Relaxed point defects in HfZr5N4 (C2/m)

Each is one defect in a periodic cell, named by the atoms that it adds and removes. Nearby atoms may have rearranged, and its site needn't be the most stable one. Unless it was free, the lattice is the bulk crystal's, which may come from another functional.

One interstitial Ne atom (Hf8N32NeZr40), relaxed in r2SCAN with the lattice free:
81
Lattice="1.5283 -6.5476 -6.3695 -1.5283 -6.5476 6.3695 -14.0056 0 0.0402" pbc="T T T"
N -10.277 -6.585 -5.837
Zr -7.991 -6.573 -5.356
N -5.79 -6.566 -4.789
Zr -10.552 -5.029 -4.362
Zr -10.598 -8.217 -4.28
Zr -3.59 -6.576 -4.31
Zr -6.207 -8.209 -3.155
Zr 0.726 -6.552 -3.205
Zr -6.156 -4.937 -3.155
Ne -11.536 -3.296 -2.887
Zr -8.853 -9.844 -2.013
Zr -1.828 -8.209 -2.048
Zr -8.83 -6.556 -2.028
Zr -1.891 -4.932 -2.025
Zr -8.709 -3.296 -1.973
N -6.642 -9.844 -1.534
N -13.625 -8.195 -1.52
N -6.631 -6.573 -1.531
N -13.625 -4.908 -1.538
N -6.595 -3.296 -1.521
N -13.625 -1.685 -1.538
Zr -11.408 -11.466 -0.965
Zr -4.425 -9.844 -0.979
Zr -11.408 -8.221 -0.965
Zr -4.42 -6.57 -0.969
Zr -11.411 -5.001 -0.884
Zr -4.425 -3.296 -0.93
Zr -11.411 -1.592 -0.884
N -2.168 -9.844 -0.552
N -9.134 -11.481 -0.487
N -9.134 -8.206 -0.487
N -2.166 -6.566 -0.521
N -9.122 -4.93 -0.479
N -2.178 -3.296 -0.499
N -9.122 -1.663 -0.479
Hf -6.974 -11.473 0.021
Hf -13.987 -9.844 0.037
Hf -6.974 -8.215 0.021
Hf -0.01 -6.563 -0.022
Hf -6.964 -4.944 0.046
Hf -13.989 -3.296 0.027
Hf -6.964 -1.648 0.046
Hf -0.01 -0.029 -0.022
N -4.798 -11.481 0.539
N -4.798 -8.207 0.539
N -11.806 -6.555 0.533
N -4.791 -4.935 0.549
N -11.821 -3.296 0.525
N -4.791 -1.658 0.549
N -11.823 -9.844 0.573
Zr -2.559 -11.484 0.942
Zr -2.559 -8.203 0.942
Zr -9.537 -9.844 1.035
Zr -9.519 -6.567 1.013
Zr -2.537 -4.932 1.006
Zr -9.55 -3.296 1.013
Zr -2.537 -1.66 1.006
N -14.316 -11.453 1.616
N -7.305 -9.844 1.585
N -14.316 -8.235 1.616
N -7.318 -6.574 1.58
N -14.32 -4.939 1.596
N -7.329 -3.296 1.593
N -14.32 -1.654 1.596
Zr -12.08 -8.111 2.008
Zr -5.074 -9.844 2.056
Zr -5.118 -6.564 2.059
Zr -12.126 -4.923 2.09
Zr -5.12 -3.296 2.071
Zr -1.273 -9.844 3.058
Zr -7.684 -8.203 3.214
Zr -0.802 -6.588 3.164
Zr -7.735 -4.931 3.214
Zr -0.763 -3.296 3.18
Zr -3.419 -8.208 4.344
Zr -10.358 -6.584 4.342
Zr -3.356 -4.931 4.321
N -8.159 -6.567 4.839
N -15.154 -4.945 4.849
Zr -5.948 -6.57 5.4
N -3.694 -6.574 5.848
